Relaxed structures: Fm-3m CoSi2(111) on Fdd2 Ba3P4(010)

8 cells of CoSi2(111) on 2 of Ba3P4(010), with [1-21] along [001]; the film is strained by −1.3% and −4.9% in the plane and +2.8% along its normal. The learned potential PET-MAD placed the film on the substrate, for up to three pairs of terminations. DFT then relaxed up to 6 Å on each side of the interface, with the rest of the substrate held and the rest of the film rigid, and the same atoms of each slab alone.

The interface (30 Ba, 32 Co, 40 P and 64 Si atoms), relaxed in r2SCAN+rVV10:
166
Lattice="6.1838 0 0 0 14.8237 0 0 0 48" pbc="T T F"
Ba 1.754 3.88 6.938
Ba 4.846 11.292 6.938
P 4.825 5.068 7.006
P 1.734 12.479 7.006
P 3.07 1.131 8.282
P 6.146 6.246 8.337
P 6.162 8.542 8.282
P 3.054 13.658 8.337
Ba 3.134 7.273 8.568
Ba 0.042 14.685 8.568
P 1.713 2.287 9.681
P 4.805 9.699 9.681
Ba 4.762 3.569 9.881
Ba 1.67 10.981 9.881
Ba 0.053 7.348 11.434
Ba 3.145 14.76 11.434
P 3.228 5.961 11.539
P 0.136 13.373 11.539
Ba 1.549 3.706 12.945
P 4.6 4.859 12.888
Ba 4.641 11.118 12.945
P 1.508 12.271 12.888
P 4.6 2.552 13.001
P 1.508 9.964 13.001
P 3.222 1.435 14.338
P 0.13 8.847 14.338
Ba 0.053 0.078 14.422
Ba 3.145 7.49 14.422
Ba 4.691 3.784 16.021
Ba 1.599 11.195 16.021
P 1.676 5.141 16.106
P 4.768 12.553 16.106
P 3.054 6.258 17.443
P 6.146 13.67 17.443
Ba 3.095 0 17.499
Ba 0.003 7.412 17.499
P 6.146 1.154 17.555
P 3.054 8.565 17.555
P 4.768 2.271 18.892
P 1.676 9.683 18.892
Ba 1.599 3.628 18.977
Ba 4.691 11.04 18.977
Ba 3.145 7.334 20.576
Ba 0.053 14.746 20.576
P 0.13 5.977 20.66
P 3.222 13.389 20.66
P 1.508 4.859 21.997
P 4.6 12.271 21.997
P 1.508 2.552 22.11
Ba 4.641 3.706 22.053
P 4.6 9.964 22.11
Ba 1.549 11.118 22.053
P 0.137 1.433 23.448
P 3.206 8.83 23.42
Ba 3.176 0.052 23.571
Ba 0.053 7.49 23.595
Ba 1.634 3.735 25.047
Ba 4.646 11.06 25.122
P 1.607 12.529 25.143
P 4.646 5.178 25.196
P 6.124 6.121 26.536
P 3.081 13.455 26.547
P 3.28 0.845 26.709
P 6.105 8.299 26.863
Ba 0.095 14.413 27.328
Ba 2.944 6.807 27.495
P 1.929 2.14 27.848
Ba 5.169 3.311 27.751
Ba 1.672 10.814 27.79
P 4.801 9.369 28.543
Si 1.373 1.722 30.065
Si 4.354 0.451 30.215
Si 4.349 7.82 30.225
Si 4.042 11.343 30.332
Si 0.936 5.651 30.4
Si 1.329 9.059 30.381
Si 0.978 13.099 30.387
Si 3.978 3.87 30.523
Co 5.449 9.603 30.876
Co 5.476 2.175 30.98
Co 4.952 13.286 31.039
Co 2.339 14.786 31.032
Co 4.9 5.875 31.074
Co 2.351 7.338 31.061
Co 1.889 11.082 31.058
Co 1.803 3.652 31.154
Si 0.109 0.194 31.854
Si 3.18 1.931 31.892
Si 0.072 7.569 31.888
Si 3.229 9.377 31.898
Si 6.01 4.067 32.021
Si 6.06 11.466 31.964
Si 2.973 12.901 32.01
Si 2.912 5.465 32.056
Si 2.125 0.083 33.383
Si 5.231 2.029 33.363
Si 2.125 7.507 33.416
Si 5.247 9.462 33.359
Si 2.039 11.165 33.443
Si 5.125 13.201 33.417
Si 2.005 3.746 33.495
Si 5.095 5.787 33.467
Co 0.015 0.181 34.185
Co 3.112 1.933 34.195
Co 0 7.606 34.182
Co 3.138 9.357 34.187
Co 6.139 11.316 34.224
Co 6.105 3.9 34.266
Co 3.027 5.63 34.284
Co 3.049 13.043 34.255
Si 4.086 0.095 35.123
Si 0.984 2.016 35.117
Si 4.041 3.807 35.147
Si 0.946 5.727 35.135
Si 4.079 7.513 35.132
Si 1.004 9.431 35.111
Si 4.068 11.227 35.142
Si 0.966 13.131 35.134
Si 6.159 0.134 36.579
Si 3.068 1.987 36.579
Si 6.159 3.84 36.579
Si 3.068 5.693 36.579
Si 6.159 7.546 36.579
Si 3.068 9.399 36.579
Si 6.159 11.252 36.579
Si 3.068 13.105 36.579
Co 4.069 0.133 37.422
Co 0.977 1.986 37.422
Co 4.069 3.839 37.422
Co 0.977 5.692 37.422
Co 4.069 7.545 37.422
Co 0.977 9.398 37.422
Co 4.069 11.251 37.422
Co 0.977 13.104 37.422
Si 1.977 0.134 38.26
Si 5.069 1.987 38.26
Si 1.977 3.84 38.26
Si 5.069 5.692 38.26
Si 1.977 7.545 38.26
Si 5.069 9.398 38.26
Si 1.977 11.251 38.26
Si 5.069 13.104 38.26
Si 4.064 0.135 39.72
Si 0.973 1.988 39.72
Si 4.064 3.841 39.72
Si 0.973 5.694 39.72
Si 4.064 7.547 39.72
Si 0.973 9.4 39.72
Si 4.064 11.253 39.72
Si 0.973 13.106 39.72
Co 1.98 0.134 40.576
Co 5.072 1.987 40.576
Co 1.98 3.84 40.576
Co 5.072 5.692 40.576
Co 1.98 7.545 40.576
Co 5.072 9.398 40.576
Co 1.98 11.251 40.576
Co 5.072 13.104 40.576
Si 6.076 0.136 41.255
Si 2.984 1.989 41.255
Si 6.076 3.842 41.255
Si 2.984 5.695 41.255
Si 6.076 7.548 41.255
Si 2.984 9.401 41.255
Si 6.076 11.254 41.255
Si 2.984 13.107 41.255

The strained slab of Fm-3m CoSi2(111) alone (32 Co and 64 Si atoms), relaxed in r2SCAN+rVV10:
96
Lattice="6.1838 0 0 0 14.8237 0 0 0 24" pbc="T T F"
Si 4.245 0.062 6.481
Si 1.153 1.915 6.481
Si 4.245 3.768 6.481
Si 1.153 5.621 6.481
Si 4.245 7.474 6.481
Si 1.153 9.327 6.481
Si 4.245 11.18 6.481
Si 1.153 13.033 6.481
Co 2.151 0.062 7.231
Co 5.243 1.915 7.231
Co 2.152 3.768 7.231
Co 5.243 5.621 7.231
Co 2.151 7.474 7.231
Co 5.243 9.327 7.231
Co 2.151 11.18 7.231
Co 5.243 13.033 7.231
Si 0.064 0.062 8.098
Si 3.156 1.915 8.098
Si 0.064 3.768 8.098
Si 3.156 5.621 8.098
Si 0.064 7.474 8.098
Si 3.156 9.326 8.098
Si 0.064 11.18 8.098
Si 3.156 13.033 8.098
Si 2.167 0.062 9.548
Si 5.259 1.915 9.548
Si 2.167 3.768 9.548
Si 5.259 5.621 9.548
Si 2.167 7.473 9.548
Si 5.259 9.327 9.548
Si 2.167 11.18 9.548
Si 5.259 13.033 9.548
Co 0.072 0.062 10.407
Co 3.164 1.915 10.407
Co 0.072 3.768 10.407
Co 3.164 5.621 10.407
Co 0.072 7.474 10.407
Co 3.164 9.326 10.407
Co 0.072 11.18 10.407
Co 3.164 13.032 10.407
Si 4.158 0.062 11.267
Si 1.066 1.915 11.267
Si 4.158 3.768 11.267
Si 1.066 5.621 11.267
Si 4.158 7.474 11.267
Si 1.066 9.327 11.267
Si 4.158 11.18 11.267
Si 1.066 13.033 11.267
Si 0.071 0.062 12.727
Si 3.163 1.915 12.727
Si 0.071 3.768 12.727
Si 3.163 5.621 12.727
Si 0.071 7.474 12.727
Si 3.163 9.327 12.727
Si 0.071 11.18 12.727
Si 3.163 13.033 12.727
Co 4.164 0.061 13.57
Co 1.072 1.914 13.57
Co 4.164 3.767 13.57
Co 1.072 5.62 13.57
Co 4.164 7.473 13.57
Co 1.072 9.326 13.57
Co 4.164 11.179 13.57
Co 1.072 13.032 13.57
Si 2.073 0.062 14.409
Si 5.165 1.915 14.409
Si 2.073 3.768 14.409
Si 5.165 5.62 14.409
Si 2.073 7.473 14.409
Si 5.165 9.326 14.409
Si 2.073 11.179 14.409
Si 5.165 13.032 14.409
Si 4.16 0.063 15.868
Si 1.068 1.916 15.868
Si 4.16 3.769 15.868
Si 1.068 5.622 15.868
Si 4.16 7.475 15.868
Si 1.068 9.328 15.868
Si 4.16 11.181 15.868
Si 1.068 13.034 15.868
Co 2.075 0.062 16.724
Co 5.167 1.915 16.724
Co 2.075 3.768 16.724
Co 5.167 5.62 16.724
Co 2.075 7.473 16.724
Co 5.167 9.326 16.724
Co 2.075 11.179 16.724
Co 5.167 13.032 16.724
Si 6.172 0.064 17.403
Si 3.08 1.917 17.403
Si 6.172 3.77 17.403
Si 3.08 5.623 17.403
Si 6.172 7.476 17.403
Si 3.08 9.329 17.403
Si 6.172 11.182 17.403
Si 3.08 13.035 17.403
